Sc2Hg3As4 (P-43m)

Sc2Hg3As4 was modelled from Sc2Hg3P4 (P-43m; itself a randomly generated crystal) by replacing P by As.

We optimised the atoms and lattice with plane-wave r2SCAN in VASP, keeping the symmetry. We then ran the hybrid HSE06 (VASP) on the result. For comparison we relaxed it with PBEsol (VASP) and the machine-learned potential PET-OMat-S.

Computing times, on virtual CPUs of a shared Intel Xeon server
Method | k-points | One run
r2SCAN (VASP) | 5×5×5 | not given
PBEsol (VASP) | 5×5×5 | not given
GLLB-SC (GPAW) | 5×5×5 | 1.9 min on 2 CPUs
HSE06 (VASP) | 3×3×3 | not given
PET-OMat-S | n/a | under 1 s on 1 CPU
One run is the wall time to compute the 9-atom cell from scratch, at fixed geometry with those k-points, plus any analysis of its bands, orbitals and charges, which differs between methods.

Spin-orbit coupling is left out of the properties listed below, though the crystal holds Hg.

Band gap (eV): r2SCAN gives 0.51, HSE06 gives 0.82, PBEsol gives 0.25
Formation energy (eV/atom): r2SCAN gives −0.478, PBEsol gives −0.380, PET-OMat-S gives −0.359
Volume per atom (Å³): r2SCAN gives 26.59, PBEsol gives 26.00, PET-OMat-S gives 27.19
Bulk modulus (GPa): PBEsol gives 63, PET-OMat-S gives 55
Harmonic-mean electron mass (m_e): r2SCAN gives 0.093
Harmonic-mean hole mass (m_e): r2SCAN gives 0.20

In r2SCAN the gap is indirect; the valence edge is mainly As p; the conduction edge is mainly Hg s and As s.

At 0 K, r2SCAN finds no imaginary vibration at the zone centre, though PET-OMat-S finds a vibration that is very soft or unstable.

data_Sc2Hg3As4
_symmetry_space_group_name_H-M 'P-43m'
_symmetry_Int_Tables_number 215
_cell_length_a 6.208
_cell_length_b 6.208
_cell_length_c 6.208
_cell_angle_alpha 90
_cell_angle_beta 90
_cell_angle_gamma 90
loop_
_atom_site_label
_atom_site_fract_x
_atom_site_fract_y
_atom_site_fract_z
As1 0.2501 0.2501 0.7499
Sc1 0.5 0.5 0.5
Sc2 0 0 0
Hg1 0 0 0.5